Relaxed structures from a DFT study of one Fe atom on free-standing monolayer 1H-MoSe2 with O in place of one Se of the upper face

They can include metastable forms and reference structures, such as a clean host or a free molecule. Learned potentials proposed many of the starting structures, and made any amorphous part.

A slab (FeMo27OSe53, net moment 2 μB), relaxed in r2SCAN+rVV10:
82
Lattice="14.8664 8.5831 0 -14.8664 8.5831 0 0 0 17" pbc="T T F"
Se 11.496 8.56 6.72
Se -4.983 2.876 6.774
Se -1.689 2.991 6.77
Se -6.614 5.742 6.786
Se 6.592 5.71 6.827
Se -3.324 5.779 6.798
Se 4.935 8.549 6.815
Se -11.552 8.568 6.814
Se -8.262 8.598 6.815
Se -4.957 8.623 6.81
Se -1.654 8.597 6.826
Se 1.64 8.559 6.836
Se 8.227 8.566 6.785
Se -0.007 11.442 6.829
Se 3.298 11.416 6.802
Se 6.591 11.426 6.784
Se -6.612 11.464 6.824
Se -3.291 11.471 6.831
Se -4.941 14.309 6.822
Se -1.598 14.328 6.84
Se 1.654 14.29 6.819
Se 4.964 14.29 6.793
Se -0.038 0.023 6.864
Se 1.618 2.777 6.944
Se 4.926 2.861 6.852
Se 0.001 5.71 6.854
Se 3.281 5.676 6.86
Mo -1.798 1.081 8.33
Mo -3.359 3.872 8.439
Mo 9.881 9.535 8.421
Mo 8.236 12.405 8.433
Mo -0.061 3.843 8.543
Mo 3.288 3.784 8.533
Mo 6.603 3.812 8.494
Mo -8.257 6.673 8.455
Mo -4.975 6.709 8.458
Mo -1.664 6.694 8.487
Mo 1.642 6.664 8.512
Mo 4.944 6.658 8.493
Mo 8.255 6.678 8.467
Mo 11.586 6.7 8.467
Mo -9.909 9.522 8.491
Mo -0.005 9.538 8.489
Mo 3.301 9.52 8.476
Mo 6.595 9.523 8.454
Mo -6.608 9.555 8.475
Mo -3.304 9.559 8.482
Mo -4.952 12.41 8.484
Mo -1.639 12.422 8.495
Mo 1.668 12.373 8.473
Mo 4.954 12.379 8.45
Mo 3.334 15.236 8.468
Mo 0.078 15.266 8.509
Mo -13.171 9.372 8.567
O 0.466 16.778 9.819
Se -6.615 5.72 10.107
Se 6.616 5.725 10.143
Se 9.927 5.748 10.124
Se -3.347 5.761 10.123
Se -8.241 8.571 10.129
Se -4.963 8.603 10.131
Se -1.663 8.599 10.146
Se 1.65 8.588 10.15
Se 4.958 8.577 10.132
Se 8.26 8.59 10.111
Se 11.582 8.624 10.079
Se 0.008 11.449 10.143
Se 3.32 11.426 10.127
Se 6.605 11.436 10.104
Se 9.866 11.447 10.081
Se -6.601 11.454 10.143
Se -3.298 11.467 10.145
Se 1.704 14.255 10.141
Se 4.979 14.275 10.116
Se -1.614 14.363 10.142
Se 1.633 2.822 10.248
Se -1.772 2.975 10.214
Se 3.3 5.713 10.169
Se -0.026 5.755 10.177
Se -11.485 8.509 10.185
Se -9.899 11.426 10.161
Fe -0.215 1.216 10.28

A slab (FeMo27OSe53), relaxed in r2SCAN+rVV10:
82
Lattice="14.8664 8.5831 0 -14.8664 8.5831 0 0 0 17" pbc="T T F"
Se -0.002 17.054 6.547
Se -1.669 14.247 6.74
Se 1.662 14.247 6.74
Se -6.602 5.718 6.844
Se 6.594 5.718 6.844
Se -11.549 8.593 6.761
Se -8.284 8.591 6.842
Se -4.969 8.572 6.846
Se 4.961 8.572 6.846
Se 8.276 8.591 6.843
Se 11.54 8.592 6.758
Se -6.629 11.435 6.832
Se -3.321 11.417 6.813
Se -0.004 11.403 6.804
Se 3.313 11.416 6.814
Se 6.621 11.435 6.832
Se -4.979 14.29 6.793
Se 4.971 14.29 6.793
Se -4.927 2.871 6.865
Se 4.92 2.87 6.864
Se -3.292 5.704 6.898
Se -0.004 5.703 6.941
Se 3.283 5.704 6.897
Se -1.658 8.559 6.864
Se 1.65 8.558 6.864
Se -1.592 2.869 6.992
Se 1.581 2.87 6.99
Mo 13.364 9.337 8.35
Mo -0.003 15.256 8.336
Mo -13.372 9.34 8.353
Mo -1.651 12.385 8.447
Mo 1.644 12.385 8.447
Mo -3.295 15.25 8.411
Mo 3.287 15.249 8.411
Mo -8.278 6.67 8.482
Mo -4.971 6.681 8.517
Mo 4.962 6.68 8.517
Mo 8.27 6.67 8.482
Mo -9.951 9.538 8.499
Mo -6.625 9.535 8.497
Mo -3.318 9.538 8.5
Mo -0.004 9.539 8.504
Mo 3.31 9.538 8.5
Mo 6.617 9.535 8.498
Mo 9.944 9.538 8.5
Mo -8.264 12.393 8.503
Mo -4.959 12.396 8.47
Mo 4.951 12.396 8.47
Mo 8.256 12.393 8.504
Mo -3.321 3.811 8.566
Mo 3.312 3.809 8.563
Mo -1.655 6.693 8.564
Mo 1.647 6.692 8.564
Mo -0.005 3.911 8.73
O -0.004 16.988 9.452
Se -11.685 8.554 10.085
Se -8.294 8.574 10.146
Se 8.286 8.573 10.146
Se 11.677 8.554 10.085
Se -6.599 11.448 10.147
Se 6.591 11.448 10.148
Se -3.3 11.466 10.131
Se -0.004 11.469 10.128
Se 3.292 11.466 10.131
Se -4.918 14.313 10.112
Se -1.616 14.336 10.057
Se 1.608 14.336 10.058
Se 4.91 14.313 10.113
Se -6.638 5.722 10.158
Se 3.333 5.749 10.2
Se 6.63 5.722 10.158
Se -3.342 5.752 10.2
Se -4.976 8.597 10.163
Se -1.668 8.629 10.182
Se 1.66 8.628 10.182
Se 4.968 8.596 10.163
Se -9.888 11.421 10.18
Se 9.88 11.42 10.181
Fe -0.011 1.607 10.288
Se -0.004 5.849 10.29
Se 1.745 3.043 10.444
Se -1.754 3.056 10.453
